Relaxed surfaces of RbMg6AlGe3O14FH (P-1)

Miller indices refer to the conventional cell with roughly a = 5.3 Å, b = 9.2 Å, c = 13.5 Å, alpha = 89.9°, beta = 82.6°, gamma = 90.0°. A slab's termination, or an adsorbate's site, needn't be the most stable one. Unless it was free, the lattice is the bulk crystal's, which may come from another functional.

A (110) slab (6 Al, 6 F, 18 Ge, 6 H, 36 Mg, 84 O and 6 Rb atoms), relaxed in r2SCAN:
162
Lattice="10.6456 0 0 -0.8512 13.4754 0 0 0 30.046" pbc="T T F"
O 5.981 2.771 7.914
Rb 4.074 0.806 8.029
H 2.539 10.587 8.273
O 1.285 12.193 8.362
O 2.766 9.673 8.519
F 8.042 9.578 8.568
Mg 6.424 8.734 9.02
Mg 1.09 8.811 8.953
Ge 6.74 3.6 9.148
O 6.971 5.362 9.143
O 4.853 7.611 9.147
O 10.161 7.627 9.121
O 1.532 5.382 9.182
Mg 3.269 6.509 9.303
Mg 8.57 6.462 9.275
O 8.422 2.995 9.58
Ge 0.482 11.844 9.787
O 3.075 2.924 9.861
Ge 1.672 3.869 9.907
Mg 3.848 9.092 10.14
O 9.51 12.52 10.113
Mg 9.174 9.066 10.166
O 0.285 10.114 10.193
O 5.672 10.085 10.213
O 4.097 12.531 10.246
Al 5.601 11.754 10.405
Mg 5.826 6.449 10.532
O 2.179 7.791 10.453
O 7.53 7.77 10.487
Mg 0.451 6.669 10.621
O 0.349 3.076 10.65
O 5.931 3.299 10.737
O 4.008 5.434 10.748
Ge 9.319 3.734 10.837
O 9.455 5.468 10.774
Al 4.284 3.721 10.96
O 6.893 12.664 10.993
O 1.341 12.53 11.239
Ge 8.457 11.992 11.384
Ge 2.983 12.017 11.522
O 3.065 10.265 11.668
O 8.352 10.263 11.653
Mg 6.592 9.096 11.86
Mg 1.28 9.192 11.853
O -0.438 7.938 12.045
Mg 3.185 6.771 12.143
O 4.877 7.96 12.07
H 6.666 4.765 12.168
F 1.383 5.759 12.171
Mg 8.455 6.764 12.168
O 6.708 5.725 12.256
O 3.678 3.202 12.514
O 8.842 3.254 12.464
Rb 6.557 1.306 12.708
Rb 1.44 1.333 12.859
O 3.585 12.806 12.937
O 8.934 12.794 12.896
H 0.482 11.313 13.045
F 5.777 10.322 13.231
Mg 9.325 9.332 13.328
O 0.422 10.376 13.255
Mg 3.967 9.338 13.361
O 2.229 8.122 13.489
O 7.558 8.136 13.508
Mg 5.769 6.912 13.643
Mg 0.484 6.938 13.681
O 4.011 5.819 13.772
O 9.337 5.828 13.783
Ge 9.361 4.094 13.946
Ge 3.99 4.082 13.971
O 0.248 3.466 14.386
O 5.601 3.499 14.444
Ge 8.431 12.301 14.508
Al 3.141 12.313 14.557
O 8.4 10.581 14.719
O 3.144 10.585 14.762
O 1.562 13.024 14.826
O 6.885 13.061 14.849
Mg 1.377 9.548 14.873
Mg 6.648 9.48 14.877
O -0.442 8.318 15.015
O 4.916 8.295 15.031
O 2.911 3.589 15.22
O 8.234 3.552 15.197
Mg 3.097 7.066 15.173
Mg 8.472 7.134 15.169
O 1.33 6.029 15.284
O 6.72 6.032 15.327
Al 1.333 4.3 15.489
Ge 6.689 4.313 15.538
O 9.519 13.114 15.602
O 4.226 13.147 15.66
Ge 0.484 12.531 16.075
Ge 5.759 12.519 16.1
O 0.463 10.795 16.274
O 5.782 10.785 16.263
Mg 3.99 9.676 16.365
Mg 9.351 9.702 16.403
O 7.561 8.477 16.538
O 2.245 8.491 16.557
Mg 0.507 7.275 16.685
Mg 5.795 7.282 16.718
O 4.052 6.237 16.791
F 9.343 6.291 16.815
H 3.992 5.301 17.001
O 0.889 3.808 17.109
O 6.186 3.82 17.15
Rb 3.885 1.805 17.187
Rb 9.413 1.832 17.338
O 0.796 13.412 17.532
O 6.277 13.359 17.582
O 8.412 10.889 17.79
Mg 1.289 9.842 17.903
Mg 6.664 9.849 17.878
F 3.091 10.854 17.875
H 8.453 11.848 17.878
O -0.403 8.653 17.976
O 4.911 8.676 18.001
Mg 3.194 7.422 18.193
Mg 8.527 7.517 18.186
O 1.409 6.349 18.378
O 6.767 6.35 18.393
Ge 1.49 4.596 18.524
Ge 6.663 4.621 18.662
O 3.133 4.083 18.807
O 8.227 3.95 19.053
Al 0.19 12.892 19.086
Ge 5.8 12.88 19.209
O 5.665 11.146 19.273
O 0.466 11.18 19.298
O 9.188 13.315 19.309
O 4.976 0.062 19.396
Mg 4.022 9.944 19.425
Mg 9.294 10.164 19.514
Al 9.519 4.86 19.641
O 2.295 8.823 19.593
O 7.589 8.843 19.559
O 0.377 4.082 19.8
O 9.447 6.528 19.833
O 5.61 4.094 19.933
O 4.189 6.5 19.853
Mg 0.625 7.522 19.906
Mg 5.946 7.548 19.88
Ge 2.802 12.745 20.139
O 2.25 0.214 20.185
Ge 3.992 4.769 20.259
O 7.549 0.143 20.466
Mg 1.205 10.104 20.743
Mg 6.55 10.151 20.772
O -0.38 9.003 20.899
O 4.958 8.987 20.925
O 2.942 11.232 20.864
O 8.148 11.251 20.903
Ge 8.38 13.013 20.898
Mg 8.695 7.88 21.026
Mg 3.383 7.802 21.093
O 1.708 6.94 21.528
F 7.077 7.035 21.478
O 3.188 4.42 21.684
H 1.935 6.027 21.773
Rb 1.251 2.332 22.017
O 9.99 0.367 22.132
